Relaxed structures from a DFT study of Sc at the Σ5 (310)[001] symmetric tilt grain boundary in fcc Cu

They can include metastable forms and reference structures, such as a clean host or a free molecule. Learned potentials proposed many of the starting structures, and made any amorphous part.

A slab (Cu159Sc), relaxed in r2SCAN with the first 24 atoms held:
160
Lattice="7.1513 5.6536 0 -7.1513 5.6536 0 0 0 35.08" pbc="T T F"
Cu -0.896 1.426 16.55
Cu -4.472 7.081 16.55
Cu -0.896 7.08 16.55
Cu 2.679 7.08 16.55
Cu -2.684 3.153 16.962
Cu 0.891 3.153 16.962
Cu -2.684 8.807 16.962
Cu 0.891 8.807 16.962
Cu 0.891 0.918 18.105
Cu -4.472 4.739 18.09
Cu -0.896 4.739 18.09
Cu 2.679 4.74 18.09
Cu -2.684 6.572 18.105
Cu 0.891 6.572 18.105
Cu 4.467 6.572 18.105
Cu -0.896 10.393 18.09
Cu -2.684 3.146 19.253
Cu 0.891 3.147 19.253
Cu -2.684 8.8 19.253
Cu 0.891 8.8 19.253
Cu -0.896 1.416 19.671
Cu -4.472 7.071 19.671
Cu -0.896 7.07 19.671
Cu 2.679 7.07 19.671
Cu -4.465 4.874 6.497
Cu -0.889 4.873 6.497
Cu 2.687 4.873 6.498
Cu -0.889 10.528 6.498
Cu 0.899 0.874 7.001
Cu -2.677 6.527 7.001
Cu 0.899 6.527 7.001
Cu 4.474 6.527 7.001
Cu -0.889 2.56 7.477
Cu 2.686 2.56 7.477
Cu -0.889 8.214 7.478
Cu 2.686 8.214 7.477
Cu -2.677 4.226 8.012
Cu 0.898 4.226 8.012
Cu 4.474 4.226 8.013
Cu 0.899 9.88 8.013
Cu -4.466 5.981 8.636
Cu -0.89 5.981 8.636
Cu 2.686 5.981 8.636
Cu 6.262 5.981 8.637
Cu 0.897 2.028 9.194
Cu -2.678 7.681 9.193
Cu 0.897 7.681 9.193
Cu 4.473 7.681 9.194
Cu 2.684 3.709 9.75
Cu -4.467 3.709 9.75
Cu -0.891 3.709 9.75
Cu -0.891 9.363 9.75
Cu -6.255 5.392 10.312
Cu -2.679 5.392 10.312
Cu 0.896 5.392 10.312
Cu 4.472 5.392 10.312
Cu -0.891 1.436 10.885
Cu -4.467 7.09 10.884
Cu -0.891 7.089 10.884
Cu 2.684 7.09 10.885
Cu -2.68 3.132 11.455
Cu 0.896 3.133 11.454
Cu -2.68 8.786 11.454
Cu 0.896 8.786 11.454
Cu -4.467 4.827 12.017
Cu -0.892 4.827 12.018
Cu 2.684 4.827 12.017
Cu -0.892 10.481 12.017
Cu 0.895 0.863 12.578
Cu -2.68 6.516 12.579
Cu 0.895 6.516 12.579
Cu 4.471 6.516 12.578
Cu -0.893 2.563 13.146
Cu 2.683 2.563 13.145
Cu -0.893 8.216 13.145
Cu 2.682 8.216 13.145
Cu -2.683 4.261 13.719
Cu 0.894 4.261 13.719
Cu 4.469 4.261 13.718
Cu 0.893 9.915 13.718
Cu -4.471 5.954 14.284
Cu -0.895 5.954 14.285
Cu 2.68 5.954 14.284
Cu 6.256 5.954 14.284
Cu 0.892 1.977 14.824
Cu -2.683 7.631 14.825
Cu 0.892 7.631 14.824
Cu 4.468 7.631 14.824
Cu -4.472 3.718 15.404
Cu -0.896 3.718 15.404
Cu 2.68 3.718 15.404
Cu -0.896 9.372 15.404
Cu -6.259 5.379 16.006
Cu -2.684 5.379 16.006
Cu 0.892 5.379 16.006
Cu 4.468 5.379 16.006
Cu -6.259 5.371 20.202
Cu -2.684 5.373 20.201
Cu 0.89 5.372 20.201
Cu 4.465 5.372 20.202
Cu -4.472 3.711 20.803
Cu -0.897 3.711 20.803
Cu 2.678 3.71 20.804
Cu -0.897 9.365 20.801
Cu 0.892 1.969 21.393
Cu -2.683 7.624 21.391
Cu 0.891 7.623 21.391
Cu 4.468 7.623 21.392
Cu -4.468 5.944 21.93
Cu -0.896 5.943 21.932
Cu 2.679 5.944 21.93
Cu 6.257 5.943 21.925
Cu -2.679 4.253 22.489
Cu 0.891 4.255 22.49
Cu 4.469 4.253 22.492
Cu 0.893 9.906 22.492
Cu -0.893 2.555 23.069
Cu 2.682 2.557 23.069
Cu -0.894 8.215 23.065
Cu 2.682 8.211 23.068
Cu 0.89 0.854 23.63
Cu -2.679 6.515 23.635
Cu 0.89 6.516 23.635
Cu 4.474 6.508 23.631
Cu -4.467 4.819 24.189
Cu -0.894 4.819 24.201
Cu 2.678 4.82 24.189
Cu -0.893 10.472 24.195
Cu -2.676 3.114 24.764
Cu 0.889 3.114 24.764
Cu -2.681 8.784 24.771
Cu 0.894 8.784 24.771
Cu -0.893 1.417 25.346
Cu -4.473 7.088 25.326
Cu -0.894 7.102 25.334
Cu 2.686 7.088 25.326
Cu -6.248 5.416 25.887
Cu -2.683 5.402 25.882
Cu 0.894 5.401 25.883
Cu 4.461 5.415 25.886
Cu -4.449 3.709 26.431
Cu -0.893 3.673 26.438
Cu 2.663 3.708 26.43
Cu -0.892 9.364 26.479
Cu 0.908 1.941 27.09
Cu -2.659 7.625 27.059
Cu 0.875 7.626 27.059
Cu 4.46 7.594 27.089
Cu -0.893 5.917 27.57
Cu -4.419 5.968 27.611
Cu 2.634 5.967 27.609
Cu 6.259 5.913 27.656
Cu -2.669 4.25 28.089
Cu 0.885 4.25 28.088
Cu 4.417 4.305 28.062
Cu 0.95 9.959 28.063
Cu -0.893 2.588 28.585
Cu 2.728 2.624 28.589
Cu 2.64 8.277 28.589
Sc -0.893 8.23 28.925
